Relaxed structures: amorphous Zn62Ga31In7 oxide

A learned potential made each cell by melting and quenching, and DFT then relaxed it at 0 K.

A cell of the glass, with its volume free (Ga15In3O56Zn29), relaxed in r2SCAN+rVV10:
103
Lattice="10.7485 0 0 0 10.7485 0 0 0 10.7485" pbc="T T T"
O 2.788 10.122 0.099
O 10.627 7.628 0.202
O 10.088 2.569 0.415
O 5.378 8.295 0.393
O 2.588 6.619 0.744
Zn 3.945 1.061 0.786
O 7.88 9.647 0.766
Ga 0.294 4.08 0.899
Zn 3.583 4.74 1.051
Zn 7.25 4.913 1.053
O 7.643 6.823 1.319
O 0.124 10.429 1.278
Zn 6.062 9.723 1.592
O 1.886 3.993 1.723
O 5.38 5.217 1.662
Ga 1.837 10.273 1.823
Zn 7.212 1.66 1.871
O 9.743 4.945 1.933
O 5.48 0.742 1.974
Zn 5.659 7.044 2.006
In 9.588 7.132 1.953
O 2.58 1.18 2.175
Zn 9.235 10.044 2.184
Ga 2.196 7.116 2.46
O 7.353 3.526 2.555
O 2.702 8.899 2.659
O 4.086 3.155 2.957
Ga 9.106 3.651 3.128
O 0.545 6.899 3.129
O 8.351 0.733 3.166
Ga 2.139 2.894 3.223
O 5.735 8.572 3.189
O 10.596 2.573 3.393
Zn 5.558 4.276 3.42
O 3.616 6.655 3.565
O 9.145 8.548 3.608
In 4.421 1.258 3.775
Ga 4.042 8.468 4.093
Ga 9.842 1.102 4.231
Zn 0.283 5.36 4.236
Zn 7.32 8.663 4.343
O 0.27 10.455 4.285
O 1.813 4.313 4.556
O 3.933 10.236 4.712
O 2.516 1.805 4.763
O 9.216 4.501 4.777
Zn 3.282 5.474 5.089
Ga 10.485 8.765 5.133
O 7.205 6.895 5.176
O 5.143 4.711 5.334
O 5.717 1.789 5.364
In 2.004 10.696 5.646
Ga 8.612 5.988 5.742
O 10.311 6.784 5.688
O 1.518 8.642 5.731
O 9.045 1.556 5.916
O 4.392 7.935 5.9
O 6.779 9.713 5.903
Zn 7.226 0.866 6.146
Zn 1.763 2.969 6.165
Zn 5.66 6.527 6.247
Ga 5.107 3.172 6.416
Zn 4.943 9.817 6.428
Zn 9.3 3.415 6.643
O 9.611 9.581 6.656
O 2.566 6.038 6.846
O 0.917 1.198 6.955
O 0.412 4.186 7.041
Ga 0.737 6.036 6.992
Zn 2.761 8.121 7.143
O 3.45 3.076 7.263
Ga 9.992 0.58 7.426
O 8.437 5.115 7.355
Zn 7.843 9.082 7.423
O 3.328 10.122 7.448
O 6.312 3.042 7.818
O 5.564 6.226 8.131
O 7.348 0.161 8.213
O 9.51 2.396 8.404
Zn 6.732 4.803 8.441
Zn 3.738 5.873 8.534
O 0.093 6.948 8.461
Zn 0.558 3.258 8.754
O 8.252 7.892 8.919
Zn 6.181 1.503 8.992
Zn 9.151 6.034 8.984
Zn 2.786 0.175 9.05
Ga 3.382 2.875 9.099
O 2.669 7.507 9.078
O 10.096 10.585 9.226
Zn 10.112 8.659 9.339
O 1.774 1.95 9.564
O 4.409 1.442 9.706
O 3.677 4.469 9.866
Ga 8.697 2.903 9.981
O 8.028 4.645 10.013
O 0.519 4.87 9.991
Zn 8.221 10.722 9.974
Ga 1.239 6.641 10.075
Zn 7.175 7.954 10.483
Zn 0.332 0.95 10.599
O 7.414 1.747 10.619
Zn 3.562 8.315 10.609

A cell of the glass, with its volume free (Ga14In4O56Zn29), relaxed in r2SCAN+rVV10:
103
Lattice="10.9334 0 0 0 10.9334 0 0 0 10.9334" pbc="T T T"
O 7.57 2.554 0.002
Zn 0.256 9.423 0.214
O 1.539 7.953 0.288
O 0.41 0.391 0.4
O 4.408 2.484 0.462
Zn 4.333 0.465 0.558
Ga 7.363 0.837 0.71
Zn 9.155 3.811 0.672
O 9.124 5.757 0.731
Zn 0.039 6.534 0.93
O 4.854 7.848 0.953
Zn 3.066 8.49 1.318
O 7.656 8.408 1.489
O 2.999 10.448 1.533
O 5.925 0.213 1.661
Zn 5.334 5.932 1.659
Ga 10.321 1.026 1.761
O 8.667 0.33 1.905
O 10.473 8.556 1.866
O 10.179 2.853 2.016
Ga 3.86 3.202 2.042
Zn 5.901 9.105 2.055
O 2.133 2.403 2.214
O 3.703 5.014 2.155
Zn 8.191 6.583 2.24
O 0.767 5.455 2.536
Ga 2.158 0.58 2.717
Ga 0.813 3.615 2.659
Zn 8.904 9.438 2.668
O 6.705 5.615 2.89
O 0.366 0.327 3.185
O 2.567 8.056 3.229
Zn 2.564 6.038 3.33
Zn 0.647 8.57 3.369
O 4.651 2.453 3.504
Zn 5.435 0.672 3.601
O 9.317 6.822 3.804
O 5.241 9.629 3.758
Zn 10.27 5.222 4.276
O 2.879 0.062 4.372
Ga 3.603 9.204 4.366
O 0.548 3.422 4.505
O 8.575 9.454 4.53
Zn 10.904 1.476 4.643
Zn 7.056 5.698 4.752
Zn 4.286 3.698 4.957
O 3.065 5.416 5.139
O 6.521 1.076 5.178
Ga 9.44 7.994 5.23
O 0.295 8.579 5.226
O 8.667 4.562 5.276
In 7.616 2.823 5.578
O 6.247 7.223 5.602
O 9.276 1.474 5.727
O 5.975 4.189 5.718
Zn 7.966 10.786 5.672
O 0.328 5.767 5.923
O 3.371 8.273 5.945
Ga 2.675 1.053 5.989
Zn 4.509 6.535 5.995
O 2.892 2.871 6.067
Ga 1.538 4.241 6.087
O 0.893 0.815 6.329
In 1.484 7.387 6.43
O 4.002 0.197 6.923
O 8.955 7.306 6.863
Zn 5.658 1.126 7.006
Zn 9.411 5.34 6.989
Ga 10.511 1.799 7.144
O 10.893 3.601 7.307
In 6.995 7.966 7.354
O 7.45 10.083 7.47
O 7.05 2.292 7.642
Zn 6.281 4.314 7.687
Zn 3.546 9.357 7.696
O 2.063 5.087 7.787
O 5.089 5.978 7.855
O 1.965 8.252 8.254
O 8.12 4.714 8.396
O 5.19 8.696 8.476
Ga 3.695 4.944 8.587
O 9.791 1.101 8.657
Zn 8.975 10.331 8.676
O 4.752 3.459 8.819
Zn 8.444 2.742 9.015
Ga 0.661 4.208 9.031
Zn 5.966 10.395 9.02
Zn 3.529 2.027 9.413
O 1.778 2.71 9.374
O 7.354 7.549 9.509
O 4.384 0.333 9.594
Ga 1.818 7.042 9.635
O 0.441 5.849 9.888
In 5.234 7.112 9.883
O 9.771 9.042 9.879
Zn 0.294 1.663 9.986
O 10.14 3.344 9.997
Zn 8.043 5.755 10.023
O 3.381 6.109 10.007
O 7.453 10.49 10.266
Zn 5.822 3.521 10.573
Ga 8.161 8.745 10.687
O 6.175 5.391 10.811

A cell of the glass, with its volume free (Ga15In3O56Zn29), relaxed in r2SCAN+rVV10:
103
Lattice="10.7723 0 0 0 10.7723 0 0 0 10.7723" pbc="T T T"
Zn 0.833 1.012 0.169
Zn 3.797 0.292 0.281
Zn 0.383 4.903 0.289
Ga 6.046 6.412 0.35
O 0.85 9.837 0.428
O 5.567 0.942 0.638
O 2.573 1.94 0.608
O 7.624 7.376 0.663
Ga 8.851 2.315 0.832
Zn 3.088 7.563 0.758
O 8.356 0.379 0.91
In 5.747 3.036 0.887
O 9.497 4.157 1.013
Zn 10.65 8.123 0.997
O 6.512 4.943 1.439
O 4.557 6.598 1.435
O 3.694 9.46 1.471
O 10.489 1.749 1.602
Ga 6.785 0.183 1.848
O 1.351 4.478 1.995
O 1.592 7.548 2.149
O 6.311 9.194 2.141
Zn 1.971 9.8 2.077
O 7.563 2.754 2.184
Ga 8.255 4.676 2.295
Zn 9.875 10.711 2.298
Zn 2.601 2.868 2.36
Ga 7.829 8.01 2.414
O 9.534 8.768 2.399
O 4.518 3.189 2.639
Zn 10.752 3.3 2.944
In 4.816 5.258 3.021
Ga 1.553 5.929 3.106
O 8.258 6.301 3.114
Ga 4.71 9.406 3.089
O 0.811 10.231 3.404
O 6.619 0.791 3.575
Ga 8.047 2.05 3.9
O 9.098 3.769 3.901
O 3.993 0.054 4.048
O 1.516 2.543 3.988
Zn 0.496 8.418 4.01
O 3.053 5.57 4.121
O 9.393 0.777 4.18
Zn 5.018 1.803 4.179
O 4.576 7.97 4.264
O 0.265 6.336 4.386
O 7.561 8.402 4.353
Zn 0.587 0.911 4.616
O 6.033 5.553 4.759
Zn 9.058 7 4.769
Ga 6.165 7.431 5.01
Zn 8.603 9.952 5.058
O 7.102 2.67 5.398
Zn 7.772 4.451 5.413
Zn 3.149 7.032 5.42
O 4.345 3.092 5.503
O 9.973 8.633 5.548
O 1.948 8.505 5.59
Zn 3.154 10.082 5.643
In 2.399 2.791 5.994
Zn 10.706 5.383 6.072
O 1.783 0.75 6.193
Zn 4.853 4.805 6.196
O 8.675 5.833 6.327
O 7.597 10.645 6.472
O 0.698 3.755 6.689
O 6.214 7.618 6.834
Ga 0.521 8.436 6.818
Ga 7.453 1.613 6.879
O 3.684 6.12 7.095
O 4.345 9.623 7.17
Zn 6.321 9.579 7.315
O 0.584 6.675 7.541
O 6.539 4.6 7.634
O 8.905 2.406 7.688
Ga 7.218 6.382 7.803
O 3.306 2.505 8.047
Zn 1.337 0.517 8.067
Zn 4.245 0.603 8.072
O 5.99 1.621 8.076
Ga 10.554 3.177 8.182
Zn 4.484 7.733 8.22
O 0.536 9.541 8.229
Zn 5.134 3.369 8.381
Zn 2.295 5.975 8.547
O 8.558 7.401 8.592
Zn 7.938 3.769 8.794
O 9.668 4.648 8.945
Ga 10.069 6.463 8.92
O 0.687 1.946 9.213
O 6.579 9.85 9.222
O 5.946 6.791 9.322
O 2.924 0.007 9.374
O 1.662 4.514 9.616
O 2.983 7.572 9.572
Zn 1.822 9.108 9.605
Zn 6.914 0.819 9.773
Ga 2.729 3.027 9.799
Zn 7.538 8.451 9.897
O 4.49 3.719 10.161
O 7.528 2.625 10.272
O 0.136 6.789 10.499

A cell of the glass, with its volume free (Ga15In3O56Zn29), relaxed in r2SCAN+rVV10:
103
Lattice="10.8086 0 0 0 10.8086 0 0 0 10.8086" pbc="T T T"
O 2.831 9.59 0.017
Zn 10.185 1.386 0.169
O 5.125 4.519 0.421
Zn 10.798 4.028 0.61
O 1.989 4.085 0.554
O 7.745 5.337 0.72
O 3.125 6.755 0.896
O 0.124 5.973 0.971
Zn 2.525 2.335 1.129
O 9.125 0.029 1.264
O 1.087 1.008 1.441
Zn 7.256 0.869 1.558
Ga 1.906 5.634 1.613
Ga 2.171 10.308 1.609
O 9.894 2.718 1.731
Zn 10.499 7.759 1.682
Zn 7.136 8.335 1.726
Zn 6.116 5.78 1.777
Zn 5.127 3.352 1.949
Zn 8.459 4.082 2.041
O 6.98 2.689 2.055
O 1.216 8.84 2.199
O 5.609 7.485 2.363
Zn 3.773 7.856 2.358
O 7.039 10.06 2.609
O 3.588 2.523 2.7
O 8.903 7.891 2.759
O 3.486 10.411 2.86
Ga 10.672 1.501 2.961
O 1.728 5.192 3.346
Zn 8.938 9.879 3.261
O 5.726 4.673 3.38
O 9.018 4.892 3.716
O 10.625 10.646 3.804
Ga 4.035 1.043 3.854
O 2.88 7.81 4.034
Zn 2.431 3.507 4.102
Ga 9.329 6.657 4.137
Ga 1.181 9.033 4.055
O 5.796 1.188 4.261
O 0.66 2.517 4.308
In 6.802 3.016 4.277
Zn 6.215 10.075 4.307
O 8.649 2.065 4.516
O 0.219 7.455 4.509
Zn 4.944 5.351 4.988
Ga 1.599 6.072 5.042
Zn 9.947 3.707 5.084
O 8.111 9.931 5.248
O 3.186 1.863 5.267
O 3.105 4.756 5.54
Ga 3.809 8.209 5.566
O 4.84 9.718 5.602
O 1.711 9.885 5.626
O 8.405 6.884 5.745
Ga 8.582 0.859 5.897
In 1.288 1.142 5.862
O 5.779 3.796 5.978
O 0.265 5.143 5.968
O 5.038 6.888 6.141
O 2.315 7.343 6.448
Ga 8.32 8.549 6.516
O 10.201 1.078 6.749
O 8.811 3.826 6.817
In 3.881 3.241 6.932
Zn 9.508 5.759 6.941
Zn 0.912 8.571 6.926
Zn 5.811 10.266 7.19
O 7.308 0.756 7.306
Zn 6.963 3.846 7.51
O 9.884 8.702 7.46
O 2.15 2.107 7.644
O 6.853 8.589 7.659
Ga 5.879 7.006 7.788
Zn 2.809 6.294 7.918
Zn 10.259 10.518 8.045
O 5.373 2.675 8.405
Zn 9.662 3.565 8.515
O 1.279 10.019 8.514
O 3.213 4.62 8.646
O 6.734 5.591 8.596
O 4.504 10.609 8.646
Zn 2.611 0.536 8.663
O 9.504 5.655 8.908
O 4.479 7.272 9.028
Ga 7.615 1.241 9.064
O 1.576 7.221 9.116
Zn 1.974 3.271 9.326
O 7.971 2.997 9.394
O 9.161 0.253 9.513
Ga 4.912 1.422 9.644
Zn 4.313 9 9.7
O 0.077 2.866 9.8
Zn 0.035 6.482 9.867
Zn 8.02 6.497 9.922
Ga 1.409 8.832 9.924
O 3.2 1.701 10.24
Zn 6.692 4.136 10.221
Zn 3.92 5.661 10.255
O 6.445 0.793 10.47
O 10.519 8.574 10.636
O 7.699 8.287 10.667
Ga 8.956 9.6 10.681

A cell of the glass, with its volume free (Ga14In4O55Zn28), relaxed in r2SCAN+rVV10:
101
Lattice="10.6991 0 0 0 10.6991 0 0 0 10.6991" pbc="T T T"
O 10.235 5.821 0.141
O 3.768 9.056 0.117
Zn 8.974 7.409 0.428
O 10.049 2.585 0.469
Zn 9.091 4.329 0.639
O 2.789 6.093 0.561
O 10.075 8.978 0.72
O 4.99 3.999 1.036
O 2.45 3.266 1.059
Zn 0.949 6.319 1.277
O 6.339 9.771 1.343
O 3.649 0.804 1.449
O 5.641 6.967 1.449
Ga 7.073 0.755 1.459
Ga 4.499 9.86 1.636
Ga 4.301 2.508 1.936
Ga 10.314 1.624 2.015
Zn 6.108 5.257 2.145
Zn 3.736 7.021 2.108
O 1.594 7.878 2.241
O 0.811 0.217 2.297
O 8.06 4.498 2.314
O 8.526 7.327 2.332
Ga 0.262 9.159 2.285
O 8.627 1.016 2.454
O 5.984 1.841 2.515
Zn 6.783 8.222 2.695
Zn 1.819 4.105 2.926
O 4.128 8.756 3
O 0.255 5.54 3.062
Zn 2.276 1.177 3.197
Ga 9.101 5.825 3.17
O 0.523 2.62 3.285
Zn 7.177 3.07 3.386
O 3.382 2.856 3.576
O 3.034 5.759 3.55
O 5.843 4.458 4.026
O 0.007 8.891 4.15
O 7.262 9.588 4.112
In 1.43 7.01 4.182
Zn 8.271 0.436 4.319
O 5.969 7.202 4.404
Zn 3.865 9.271 4.754
O 2.762 0.186 4.862
Zn 10.065 2.681 4.853
Ga 4.425 3.598 4.934
O 8.058 2.492 4.992
O 8.703 5.854 4.982
Zn 4.235 6.447 5.012
Zn 0.933 10.519 5.127
O 9.96 0.746 5.339
Zn 6.81 5.675 5.391
Ga 6.678 8.596 5.555
O 2.84 7.815 5.675
Ga 9.937 8.444 5.794
O 5.262 2.249 5.909
O 0.314 3.971 5.861
O 0.329 6.954 5.999
Ga 9.999 5.41 6.233
O 5.194 9.695 6.181
O 4.028 4.889 6.255
Ga 6.958 2.747 6.511
O 8.357 8.906 6.543
In 3.92 0.756 6.693
O 2.508 2.262 6.85
O 0.457 9.524 6.818
O 6.186 7.317 6.963
O 6.884 4.551 7.06
Ga 1.845 8.32 7.247
In 9.44 0.42 7.336
Zn 0.848 2.989 7.437
O 7.547 1.475 7.688
Zn 3.408 3.596 7.805
Zn 5.232 5.631 7.793
Ga 4.93 8.574 7.792
O 3.199 9.528 7.91
O 9.664 5.515 7.985
O 10.185 2.088 8.338
Zn 7.942 8.587 8.494
Zn 7.893 5.474 8.641
O 4.538 1.225 8.72
O 1.451 7.371 8.754
O 4.538 7.086 8.93
Zn 6.375 0.518 8.957
O 6.136 9.335 8.994
O 9.034 10.094 9.043
Zn 0.515 5.701 9.097
O 1.795 4.118 9.161
O 4.597 4.211 9.169
Zn 8.681 2.312 9.494
O 7.682 7.116 9.72
In 3.224 0.077 9.801
O 7.797 4.042 9.91
Zn 2.931 7.526 9.939
O 1.324 0.685 9.952
Zn 10.591 10.205 10.09
Zn 6.048 3.303 10.195
Zn 1.118 2.586 10.297
Zn 5.874 7.776 10.381
O 7.042 1.554 10.488
Ga 3.339 4.46 10.594
